Relaxed structures from a DFT study of N2H4 adsorbed on α-cristobalite SiO2(101) with 4.9 Si-CH3 per nm²

They can include metastable forms and reference structures, such as a clean host or a free molecule. Learned potentials proposed many of the starting structures, and made any amorphous part.

A slab (C8H36N2O56Si32), relaxed in r2SCAN+rVV10 with the first 40 atoms held:
134
Lattice="12.8567 0 0 -2.0524 12.6918 0 0 0 26" pbc="T T F"
H 7.08 2.814 5
H 3.353 5.987 5
H -0.375 9.16 5
H 8.755 12.333 5
H 1.73 0.184 5.474
H 10.859 3.357 5.474
H 7.132 6.53 5.474
H 3.405 9.703 5.474
O 5.86 1.102 6.332
O 2.133 4.275 6.332
O 11.262 7.448 6.332
O 7.535 10.621 6.332
Si 6.589 2.542 6.355
Si 2.862 5.715 6.355
Si -0.866 8.888 6.355
Si 8.264 12.061 6.355
Si 2.254 0.294 6.843
O 9.267 0.518 6.773
Si 11.383 3.467 6.843
O 5.539 3.691 6.773
Si 7.656 6.64 6.843
O 1.812 6.864 6.773
Si 3.929 9.813 6.843
O 10.941 10.037 6.773
O 0 2.816 6.898
O 9.129 5.989 6.898
O 5.402 9.162 6.898
O 1.675 12.335 6.898
Si 5.232 0.017 7.345
O 2.383 1.84 7.29
Si 1.505 3.19 7.345
O 11.512 5.013 7.29
Si 10.634 6.363 7.345
O 7.785 8.186 7.29
Si 6.907 9.536 7.345
O 4.058 11.358 7.29
O 7.806 2.577 7.414
O 4.078 5.75 7.414
O 0.351 8.923 7.414
O 9.48 12.096 7.414
Si 9.104 1.719 7.843
Si 5.375 4.893 7.842
Si 1.649 8.066 7.841
Si 10.778 11.24 7.842
O 10.407 2.673 7.865
O 6.681 5.845 7.865
O 2.954 9.018 7.865
O -0.772 12.19 7.866
O 5.271 0.631 8.841
O 1.546 3.823 8.835
O 10.686 6.972 8.841
O 6.943 10.155 8.841
O 8.905 1.114 9.325
O 5.161 4.295 9.322
O 1.435 7.467 9.32
O 10.561 10.658 9.331
Si 4.75 0.354 10.342
O 0.286 2.074 10.3
Si 1.015 3.517 10.327
Si 10.153 6.69 10.336
Si 6.422 9.878 10.342
O 9.392 5.269 10.364
O 5.687 8.444 10.373
O 1.959 11.611 10.374
O 9.119 7.86 10.745
Si 9.547 1.266 10.799
O 3.706 1.506 10.774
O 7.274 3.757 10.818
Si 5.81 4.437 10.792
O -0.034 4.655 10.791
O 3.558 6.94 10.811
Si 2.088 7.606 10.789
O -0.178 10.121 10.819
Si -1.643 10.796 10.799
O 5.388 11.032 10.788
O 11.016 0.598 10.857
O 9.689 2.817 11.231
O 5.966 5.986 11.236
O 2.225 9.154 11.242
Si 8.76 4.146 11.349
O -1.505 12.335 11.283
O 5.973 0.403 11.401
Si 12.513 1.006 11.351
O 2.227 3.55 11.4
O 11.364 6.724 11.409
Si 5.044 7.321 11.353
O 7.654 9.919 11.397
Si 1.313 10.494 11.356
O 8.587 0.502 11.849
O 4.842 3.681 11.837
O 1.127 6.832 11.827
Si 8.95 9.04 11.842
O 10.252 10.02 11.847
Si 3.543 2.708 11.856
Si -0.18 5.872 11.86
Si 5.22 12.236 11.87
C 12.499 1.715 13.054
C 8.679 4.705 13.106
C 4.952 7.895 13.103
C 1.218 11.066 13.107
H 11.596 2.318 13.18
H 0.496 2.375 13.215
H 7.812 5.353 13.25
H 4.125 8.6 13.213
H 8.366 11.468 13.166
H 0.411 11.793 13.216
H 9.566 5.259 13.416
H 5.862 8.397 13.435
H 2.139 11.539 13.449
C 8.728 8.384 13.546
C 3.363 2.085 13.578
C -0.358 5.293 13.598
H 7.999 7.574 13.561
C 5.016 11.626 13.592
H 2.536 1.385 13.687
H 11.69 4.575 13.725
H 4.247 10.857 13.665
H 12.515 0.944 13.828
H 8.565 3.844 13.769
H 4.763 7.051 13.77
H 1.003 10.224 13.769
H 10.38 11.198 13.85
H 4.28 1.575 13.882
H 0.567 4.819 13.93
H 9.672 7.99 13.93
H 5.957 11.214 13.963
H 10.406 0.117 14.064
N 8.468 11.803 14.121
H 8.378 9.168 14.221
H 3.198 2.914 14.27
H -0.55 6.144 14.256
H 4.738 12.45 14.255
N 9.805 11.556 14.607
H 9.735 10.81 15.288

A slab (C8H36N2O56Si32), relaxed in r2SCAN+rVV10 with the first 40 atoms held:
134
Lattice="12.8567 0 0 -2.0524 12.6918 0 0 0 26" pbc="T T F"
H 7.08 2.814 5
H 3.353 5.987 5
H -0.375 9.16 5
H 8.755 12.333 5
H 1.73 0.184 5.474
H 10.859 3.357 5.474
H 7.132 6.53 5.474
H 3.405 9.703 5.474
O 5.86 1.102 6.332
O 2.133 4.275 6.332
O 11.262 7.448 6.332
O 7.535 10.621 6.332
Si 6.589 2.542 6.355
Si 2.862 5.715 6.355
Si -0.866 8.888 6.355
Si 8.264 12.061 6.355
Si 2.254 0.294 6.843
O 9.267 0.518 6.773
Si 11.383 3.467 6.843
O 5.539 3.691 6.773
Si 7.656 6.64 6.843
O 1.812 6.864 6.773
Si 3.929 9.813 6.843
O 10.941 10.037 6.773
O 0 2.816 6.898
O 9.129 5.989 6.898
O 5.402 9.162 6.898
O 1.675 12.335 6.898
Si 5.232 0.017 7.345
O 2.383 1.84 7.29
Si 1.505 3.19 7.345
O 11.512 5.013 7.29
Si 10.634 6.363 7.345
O 7.785 8.186 7.29
Si 6.907 9.536 7.345
O 4.058 11.358 7.29
O 7.806 2.577 7.414
O 4.078 5.75 7.414
O 0.351 8.923 7.414
O 9.48 12.096 7.414
Si 9.103 1.72 7.842
Si 5.376 4.893 7.841
Si 1.648 8.067 7.842
Si 10.778 11.238 7.843
O 10.408 2.672 7.865
O 6.681 5.846 7.865
O 2.955 9.017 7.866
O -0.775 12.192 7.865
O 5.274 0.65 8.835
O 1.558 3.799 8.841
O 10.67 6.981 8.841
O 6.946 10.151 8.841
O 8.888 1.121 9.322
O 5.162 4.294 9.32
O 1.432 7.484 9.331
O 10.579 10.633 9.325
Si 4.742 0.345 10.327
Si 1.023 3.518 10.335
Si 10.149 6.705 10.342
Si 6.425 9.873 10.342
O 1.961 11.594 10.3
O 0.262 2.097 10.364
O 9.413 5.271 10.373
O 5.686 8.438 10.373
O -0.01 4.689 10.743
O 11.001 0.584 10.818
Si 9.537 1.264 10.792
O 3.693 1.483 10.789
O 7.285 3.767 10.812
Si 5.815 4.433 10.79
O 3.549 6.948 10.82
Si 2.085 7.623 10.799
O 9.115 7.859 10.788
Si -1.635 10.785 10.798
O 5.381 11.025 10.774
O -0.166 10.117 10.855
O 9.693 2.813 11.236
O 5.953 5.981 11.242
O -1.493 12.336 11.231
Si 12.487 0.973 11.349
O 2.222 9.163 11.281
O 5.954 0.378 11.4
O 2.233 3.551 11.409
Si 8.77 4.148 11.353
O 11.38 6.745 11.398
Si 5.041 7.321 11.356
O 7.648 9.921 11.401
Si 1.331 10.526 11.351
O 8.569 0.508 11.837
O 4.854 3.66 11.828
Si -0.179 5.867 11.841
O 1.122 6.848 11.847
O 10.262 10.021 11.848
Si 3.546 2.7 11.86
Si 8.948 9.064 11.87
Si 5.217 12.227 11.856
C 12.405 1.533 13.106
C 8.679 4.723 13.103
C 4.948 7.895 13.106
C 1.314 11.232 13.054
H 11.543 2.188 13.246
H 7.846 5.419 13.215
H -0.757 8.291 13.174
H 4.147 8.63 13.213
H 0.409 11.831 13.181
H 2.164 11.896 13.216
H 0.438 2.08 13.419
H 9.585 5.233 13.431
H 5.873 8.36 13.449
C -0.4 5.209 13.545
C 3.369 2.118 13.597
H 11.721 4.405 13.562
C 8.745 8.453 13.591
C 5.036 11.605 13.578
H 2.563 1.397 13.722
H 7.983 7.676 13.663
H 4.203 10.911 13.688
H 12.282 0.674 13.768
H 8.501 3.878 13.772
H 4.725 7.055 13.769
H 1.334 10.46 13.827
H 4.296 1.646 13.928
H 0.543 4.807 13.923
H 1.254 8.012 13.852
H 5.949 11.088 13.881
H 9.689 8.049 13.966
N -0.653 8.626 14.129
H -0.769 9.632 14.073
H -0.74 5.995 14.223
H 3.175 2.967 14.257
H 8.457 9.274 14.253
H 4.878 12.435 14.27
N 0.686 8.38 14.61
H 0.617 7.641 15.299

A slab (C8H36N2O56Si32), relaxed in r2SCAN+rVV10 with the first 40 atoms held:
134
Lattice="12.8567 0 0 -2.0524 12.6918 0 0 0 26" pbc="T T F"
H 7.08 2.814 5
H 3.353 5.987 5
H -0.375 9.16 5
H 8.755 12.333 5
H 1.73 0.184 5.474
H 10.859 3.357 5.474
H 7.132 6.53 5.474
H 3.405 9.703 5.474
O 5.86 1.102 6.332
O 2.133 4.275 6.332
O 11.262 7.448 6.332
O 7.535 10.621 6.332
Si 6.589 2.542 6.355
Si 2.862 5.715 6.355
Si -0.866 8.888 6.355
Si 8.264 12.061 6.355
Si 2.254 0.294 6.843
O 9.267 0.518 6.773
Si 11.383 3.467 6.843
O 5.539 3.691 6.773
Si 7.656 6.64 6.843
O 1.812 6.864 6.773
Si 3.929 9.813 6.843
O 10.941 10.037 6.773
O 0 2.816 6.898
O 9.129 5.989 6.898
O 5.402 9.162 6.898
O 1.675 12.335 6.898
Si 5.232 0.017 7.345
O 2.383 1.84 7.29
Si 1.505 3.19 7.345
O 11.512 5.013 7.29
Si 10.634 6.363 7.345
O 7.785 8.186 7.29
Si 6.907 9.536 7.345
O 4.058 11.358 7.29
O 7.806 2.577 7.414
O 4.078 5.75 7.414
O 0.351 8.923 7.414
O 9.48 12.096 7.414
Si 9.104 1.72 7.842
Si 5.375 4.893 7.84
Si 1.648 8.066 7.841
Si 10.777 11.239 7.844
O 10.408 2.673 7.866
O 6.681 5.845 7.865
O 2.953 9.019 7.865
O -0.773 12.19 7.865
O 5.271 0.63 8.842
O 1.546 3.825 8.835
O 10.683 6.969 8.842
O 6.95 10.152 8.841
O 8.905 1.118 9.326
O 5.159 4.293 9.319
O 1.435 7.467 9.32
O 10.561 10.656 9.331
Si 4.741 0.356 10.34
O 0.269 2.087 10.295
Si 1.008 3.525 10.326
Si 10.144 6.705 10.338
Si 6.419 9.875 10.339
O 9.38 5.283 10.376
O 5.667 8.449 10.363
O 1.944 11.617 10.375
O 9.119 7.883 10.737
Si 9.542 1.275 10.799
O 3.704 1.516 10.768
O 7.268 3.758 10.82
Si 5.805 4.443 10.789
O -0.036 4.667 10.788
O 3.551 6.938 10.819
Si 2.084 7.611 10.791
O -0.188 10.116 10.827
Si -1.652 10.796 10.805
O 5.385 11.041 10.763
O 11.008 0.603 10.874
O 9.68 2.824 11.239
O 5.965 5.993 11.226
O 2.225 9.16 11.237
Si 12.516 1.006 11.344
Si 5.039 7.325 11.35
O -1.498 12.344 11.261
O 5.963 0.402 11.403
O 2.216 3.547 11.406
Si 8.751 4.155 11.355
O 11.356 6.732 11.41
O 7.632 9.909 11.412
Si 1.303 10.495 11.357
O 8.578 0.505 11.847
O 4.833 3.694 11.835
O 1.119 6.843 11.83
Si 3.539 2.714 11.853
Si -0.187 5.883 11.86
Si 8.944 9.049 11.857
O 10.234 10.043 11.853
Si 5.212 12.233 11.852
C 12.518 1.724 13.042
H 11.687 2.428 13.125
C 8.661 4.704 13.113
C 4.96 7.896 13.101
C 1.213 11.068 13.108
H 8.07 11.803 13.076
H 0.576 2.285 13.235
H 7.816 5.382 13.247
H 4.133 8.599 13.22
H 0.389 11.777 13.216
H 9.56 5.225 13.443
H 5.873 8.395 13.427
H 2.124 11.564 13.442
C 8.768 8.36 13.55
C 3.381 2.083 13.575
C -0.359 5.302 13.598
H 7.983 7.607 13.601
H 4.2 10.867 13.629
C 5.014 11.589 13.565
H 2.579 1.354 13.685
H 11.673 4.604 13.737
H 12.399 0.982 13.832
H 8.504 3.844 13.769
H 4.777 7.05 13.767
H 1.018 10.224 13.773
H 4.315 1.602 13.872
H 0.558 4.804 13.918
H 9.705 7.888 13.854
H 5.93 11.092 13.892
H 9.435 11.644 13.948
N 8.426 11.705 14.024
H 9.936 0.958 14.21
H 3.194 2.904 14.271
H -0.521 6.157 14.259
H 8.535 9.162 14.253
H 4.798 12.404 14.26
N 10.17 0.174 14.813
H 7.28 12.646 15.337

A slab (C8H36N2O56Si32), relaxed in r2SCAN+rVV10 with the first 40 atoms held:
134
Lattice="12.8567 0 0 -2.0524 12.6918 0 0 0 26" pbc="T T F"
H 7.08 2.814 5
H 3.353 5.987 5
H -0.375 9.16 5
H 8.755 12.333 5
H 1.73 0.184 5.474
H 10.859 3.357 5.474
H 7.132 6.53 5.474
H 3.405 9.703 5.474
O 5.86 1.102 6.332
O 2.133 4.275 6.332
O 11.262 7.448 6.332
O 7.535 10.621 6.332
Si 6.589 2.542 6.355
Si 2.862 5.715 6.355
Si -0.866 8.888 6.355
Si 8.264 12.061 6.355
Si 2.254 0.294 6.843
O 9.267 0.518 6.773
Si 11.383 3.467 6.843
O 5.539 3.691 6.773
Si 7.656 6.64 6.843
O 1.812 6.864 6.773
Si 3.929 9.813 6.843
O 10.941 10.037 6.773
O 0 2.816 6.898
O 9.129 5.989 6.898
O 5.402 9.162 6.898
O 1.675 12.335 6.898
Si 5.232 0.017 7.345
O 2.383 1.84 7.29
Si 1.505 3.19 7.345
O 11.512 5.013 7.29
Si 10.634 6.363 7.345
O 7.785 8.186 7.29
Si 6.907 9.536 7.345
O 4.058 11.358 7.29
O 7.806 2.577 7.414
O 4.078 5.75 7.414
O 0.351 8.923 7.414
O 9.48 12.096 7.414
Si 9.104 1.72 7.841
Si 5.375 4.893 7.842
Si 1.648 8.066 7.84
Si 10.777 11.239 7.841
O 10.408 2.673 7.865
O 6.68 5.846 7.865
O 2.953 9.018 7.865
O -0.773 12.19 7.865
O 5.278 0.631 8.842
O 1.549 3.81 8.839
O 10.679 6.979 8.841
O 6.947 10.153 8.841
O 8.895 1.121 9.322
O 5.163 4.297 9.324
O 1.435 7.466 9.32
O 10.567 10.641 9.323
Si 4.741 0.369 10.341
Si 1.011 3.54 10.336
Si 10.142 6.715 10.339
Si 6.414 9.889 10.34
O 0.255 2.116 10.356
O 9.38 5.295 10.368
O 5.661 8.463 10.372
O 1.927 11.638 10.369
O 11.005 0.597 10.831
Si 9.543 1.28 10.792
O 3.711 1.54 10.755
O 7.272 3.767 10.829
Si 5.81 4.449 10.794
O -0.018 4.71 10.759
O 3.548 6.939 10.823
Si 2.086 7.622 10.787
O 9.117 7.889 10.758
O -0.18 10.116 10.837
Si -1.639 10.806 10.79
O 5.385 11.057 10.766
O 9.696 2.835 11.216
O 5.966 6.002 11.225
O 2.243 9.176 11.213
O -1.487 12.355 11.222
Si 8.763 4.159 11.348
Si 5.036 7.33 11.35
O 5.949 0.396 11.419
Si 12.493 0.995 11.356
O 2.222 3.573 11.412
O 11.353 6.745 11.416
O 7.631 9.924 11.409
Si 1.314 10.504 11.351
O 8.565 0.541 11.84
O 4.837 3.704 11.845
Si -0.182 5.902 11.85
O 1.113 6.881 11.841
Si 8.946 9.079 11.85
O 10.249 10.053 11.846
Si 3.54 2.727 11.851
Si 5.222 12.252 11.857
C 12.429 1.575 13.104
C 8.688 4.725 13.103
C 4.952 7.897 13.104
C 1.255 11.05 13.113
H 7.864 5.431 13.224
H 4.118 8.592 13.223
H 11.533 2.18 13.259
H 0.405 11.716 13.279
H 0.438 2.182 13.371
H 9.604 5.221 13.425
H 5.859 8.407 13.428
H 2.159 11.577 13.419
H 2.549 1.35 13.648
C 3.36 2.074 13.564
C -0.35 5.262 13.569
C 8.775 8.45 13.571
C 5.065 11.614 13.577
H 11.723 4.511 13.656
H 7.974 7.718 13.669
H 4.283 10.862 13.675
H 12.396 0.714 13.777
H 8.504 3.877 13.766
H 4.779 7.047 13.768
H 1.134 10.18 13.764
H 4.286 1.581 13.867
H 0.591 4.803 13.882
H 9.706 7.971 13.884
H 10.838 10.647 13.906
H 6.011 11.162 13.884
H 8.574 9.286 14.247
H 3.167 2.887 14.267
H -0.573 6.076 14.263
H 4.846 12.43 14.269
N 11.018 11.167 14.758
H -1.096 10.695 15.265
N 9.795 11.2 15.508
H 9.72 10.404 16.136
H 9.815 12.034 16.082
